Relaxed crystal structures

Bi2VO5 (Cmc21), relaxed in r2SCAN:
{"group": "Cmc2_1", "cell": {"a": 15.799, "b": 5.493, "c": 5.4}, "sites": [["Bi", "8b", 0.1689, 0.2212, 0], ["V", "4a", 0, 0.3088, 0.4847], ["O", "4a", 0, 0.4005, 0.8123], ["O", "8b", 0.0975, 0.1733, 0.4211], ["O", "8b", 0.249, 0.0132, 0.7291]]}

Bi2TcO5 (C2/c), relaxed in r2SCAN:
{"group": "C2/c", "cell": {"a": 12.919, "b": 5.495, "c": 7.497, "beta": 124.84}, "sites": [["Bi", "8f", 0.3483, 1.0018, 0.4913], ["Tc", "4a", 0, 0, 0], ["O", "4e", 0, 0.1475, 0.25], ["O", "8f", 0.1761, 0.1324, 0.1367], ["O", "8f", 0.9441, 0.3265, 0.855]]}

Lu2ReO5 (C2/m), relaxed in r2SCAN:
{"group": "I2/m", "cell": {"a": 8.208, "b": 5.602, "c": 8.846, "beta": 95.24}, "sites": [["Re", "4g", 0, 0.2145, 0], ["Lu", "4i", 0.4313, 0, 0.1742], ["Lu", "4i", 0.3237, 0.5, 0.8718], ["O", "4h", 0.5, 0.2496, 0], ["O", "4i", 0.1744, 0, 0.0955], ["O", "4i", 0.1485, 0.5, 0.0761], ["O", "8j", 0.8961, 0.2525, 0.1954]]}

Bi2TcO5 (C2/c), relaxed in HSE06:
{"group": "C2/c", "cell": {"a": 13.011, "b": 5.487, "c": 7.507, "beta": 125.29}, "sites": [["Bi", "8f", 0.3499, 0.0013, 0.4882], ["Tc", "4a", 0, 0, 0], ["O", "4e", 0, 0.1437, 0.25], ["O", "8f", 0.1748, 0.1348, 0.1404], ["O", "8f", 0.9439, 0.3259, 0.8556]]}

Sc2TcO5 (P42/m), relaxed in r2SCAN:
{"group": "P4_2/m", "cell": {"a": 8.119, "c": 5.592}, "sites": [["Tc", "4i", 0, 0.5, 0.2173], ["Sc", "4j", 0.3943, 0.6792, 0], ["Sc", "4j", 0.8418, 0.8842, 0], ["O", "2e", 0, 0, 0.25], ["O", "2f", 0.5, 0.5, 0.25], ["O", "4j", 0.1546, 0.6076, 0], ["O", "4j", 0.4137, 0.1406, 0], ["O", "8k", 0.8571, 0.6955, 0.249]]}
